Relaxed structures: Im-3m Na(110) on P63/mmc Lu(10-11)

9 cells of Na(110) on 5 of Lu(10-11), with [1-11] along [4-51-3]; the film is strained by −0.5% and −1.4% in the plane and +1.1% along its normal. The learned potential PET-MAD placed the film on the substrate, for up to three pairs of terminations. DFT then relaxed up to 6 Å on each side of the interface, with the rest of the substrate held and the rest of the film rigid, and the same atoms of each slab alone.

The interface (Lu50Na36), relaxed in r2SCAN+rVV10:
86
Lattice="-8.7496 -6.2451 0 8.7496 -6.2451 0 0 0 35.84" pbc="T T F"
Lu 0.005 -11.326 6.784
Lu -5.245 -5.08 6.784
Lu -1.745 -5.08 6.784
Lu 1.755 -5.08 6.784
Lu 5.254 -5.08 6.784
Lu -3.498 -7.956 7.228
Lu 0.002 -7.956 7.228
Lu 3.502 -7.956 7.228
Lu -1.748 -1.711 7.228
Lu 1.752 -1.711 7.228
Lu -1.75 -9.892 9.255
Lu 1.75 -9.892 9.255
Lu -3.499 -3.647 9.255
Lu 0 -3.647 9.255
Lu 3.5 -3.647 9.255
Lu -5.247 -6.53 9.731
Lu -1.747 -6.53 9.731
Lu 1.753 -6.53 9.731
Lu 5.253 -6.53 9.731
Lu 0.003 -0.284 9.731
Lu -3.5 -8.484 11.875
Lu 0 -8.484 11.875
Lu 3.5 -8.484 11.875
Lu -1.75 -2.239 11.875
Lu 1.75 -2.239 11.875
Lu -7 -5.116 12.316
Lu -3.5 -5.116 12.316
Lu 0 -5.116 12.316
Lu 3.5 -5.116 12.316
Lu 7 -5.116 12.316
Lu -5.246 -7.01 14.528
Lu -1.743 -7.013 14.526
Lu 1.762 -7.008 14.528
Lu 5.244 -7.018 14.534
Lu 0.014 -0.77 14.518
Lu -3.52 -9.923 14.938
Lu -0.008 -9.921 14.931
Lu 3.49 -9.931 14.948
Lu -1.764 -3.674 14.939
Lu 1.745 -3.685 14.951
Lu 7.012 -5.553 17.041
Lu -3.467 -5.561 17.087
Lu -7.018 -5.52 17.095
Lu -0.013 -5.528 17.082
Lu 3.516 -5.538 17.128
Lu -1.793 -8.457 17.436
Lu -0.05 -2.172 17.438
Lu -5.331 -8.372 17.469
Lu 1.68 -8.385 17.45
Lu 5.181 -8.43 17.479
Na 0.031 -10.277 20.114
Na -4.947 -5.161 20.15
Na 1.914 -4.484 20.097
Na 5.89 -6.078 20.245
Na -0.763 -6.792 20.342
Na -1.81 -3.493 20.26
Na 1.131 -1.055 20.433
Na -3.723 -8.784 20.481
Na 3.033 -7.887 20.51
Na 2.032 -10.806 23.242
Na -2.829 -6.008 23.218
Na 3.98 -5.26 23.236
Na -1.765 -9.493 23.284
Na 5.008 -8.784 23.271
Na -5.734 -8.05 23.331
Na 7.862 -6.705 23.276
Na 0.136 -3.909 23.254
Na 1.061 -7.361 23.355
Na 0.121 -10.131 26.231
Na -3.768 -8.743 26.231
Na 3.037 -8.05 26.231
Na -0.851 -6.662 26.231
Na 5.954 -5.968 26.231
Na -4.74 -5.274 26.231
Na 2.065 -4.58 26.231
Na -1.823 -3.192 26.231
Na 1.093 -1.111 26.231
Na 2.065 -10.821 29.219
Na -1.823 -9.433 29.219
Na 4.982 -8.739 29.219
Na -5.712 -8.046 29.219
Na 1.093 -7.352 29.219
Na 7.899 -6.658 29.219
Na -2.795 -5.964 29.219
Na 4.01 -5.27 29.219
Na 0.121 -3.882 29.219

The strained slab of Im-3m Na(110) alone (Na36), relaxed in r2SCAN+rVV10:
36
Lattice="-8.7496 -6.2451 0 8.7496 -6.2451 0 0 0 22.4" pbc="T T F"
Na 0.13 -10.117 6.717
Na -3.758 -8.729 6.717
Na 3.047 -8.035 6.717
Na -0.842 -6.647 6.717
Na 5.963 -5.953 6.717
Na -4.731 -5.259 6.717
Na 2.075 -4.565 6.717
Na -1.814 -3.178 6.717
Na 1.103 -1.096 6.717
Na 2.075 -10.81 9.708
Na -1.814 -9.423 9.708
Na 4.991 -8.729 9.708
Na -5.703 -8.035 9.708
Na 1.103 -7.341 9.708
Na 7.908 -6.647 9.708
Na -2.786 -5.953 9.708
Na 4.019 -5.259 9.708
Na 0.13 -3.871 9.708
Na 0.131 -10.122 12.695
Na -3.757 -8.734 12.695
Na 3.048 -8.04 12.695
Na -0.841 -6.652 12.695
Na 5.965 -5.958 12.695
Na -4.729 -5.265 12.695
Na 2.076 -4.571 12.695
Na -1.813 -3.183 12.695
Na 1.104 -1.101 12.695
Na 2.076 -10.812 15.683
Na -1.813 -9.424 15.683
Na 4.993 -8.73 15.683
Na -5.701 -8.036 15.683
Na 1.104 -7.342 15.683
Na 7.909 -6.648 15.683
Na -2.785 -5.955 15.683
Na 4.02 -5.261 15.683
Na 0.132 -3.873 15.683
